Relaxed structures from a DFT study of the gas-phase abstraction Ru(EtCp)(dmpd) + OH → Ru(cyclo[C(CHCH3)CHCHCHCH])(dmpd) + H2O; dmpd: 2,4-dimethylpentadienyl

They can include metastable forms and fragments. Learned potentials proposed many of the starting structures.

The reactants' complex (14 C, 21 H, 1 O and 1 Ru atoms, doublet), relaxed in ωB97X-D3(BJ):
37
pbc="F F F"
Ru -0.435 -0.224 0.118
C 1.427 -1.306 0.54
H 2.321 -0.723 0.775
H 1.183 -2.05 1.29
C 1.095 -1.431 -0.829
C 2.027 -0.902 -1.898
H 1.481 -0.495 -2.762
H 2.675 -0.114 -1.489
H 2.679 -1.716 -2.254
C -0.203 -1.868 -1.257
H -0.394 -1.796 -2.332
C -1.36 -2.086 -0.439
C -1.285 -2.043 0.978
H -0.511 -2.562 1.537
H -2.248 -1.985 1.497
C -2.699 -2.163 -1.138
H -3.492 -1.759 -0.492
H -2.948 -3.216 -1.351
H -2.703 -1.609 -2.088
C 2.49 2.482 0.709
H 2.463 3.184 -0.14
H 2.77 1.491 0.318
H 3.292 2.811 1.387
C 1.154 2.421 1.444
H 1.212 1.753 2.317
H 0.894 3.425 1.822
C 0.009 1.93 0.603
C -0.009 1.737 -0.814
H 0.826 1.908 -1.49
C -1.312 1.282 -1.191
H -1.642 1.055 -2.205
C -2.109 1.195 -0.006
H -3.156 0.897 0.045
C -1.293 1.601 1.094
H -1.587 1.636 2.139
O 0.12 -0.205 2.63
H -0.731 -0.55 2.932
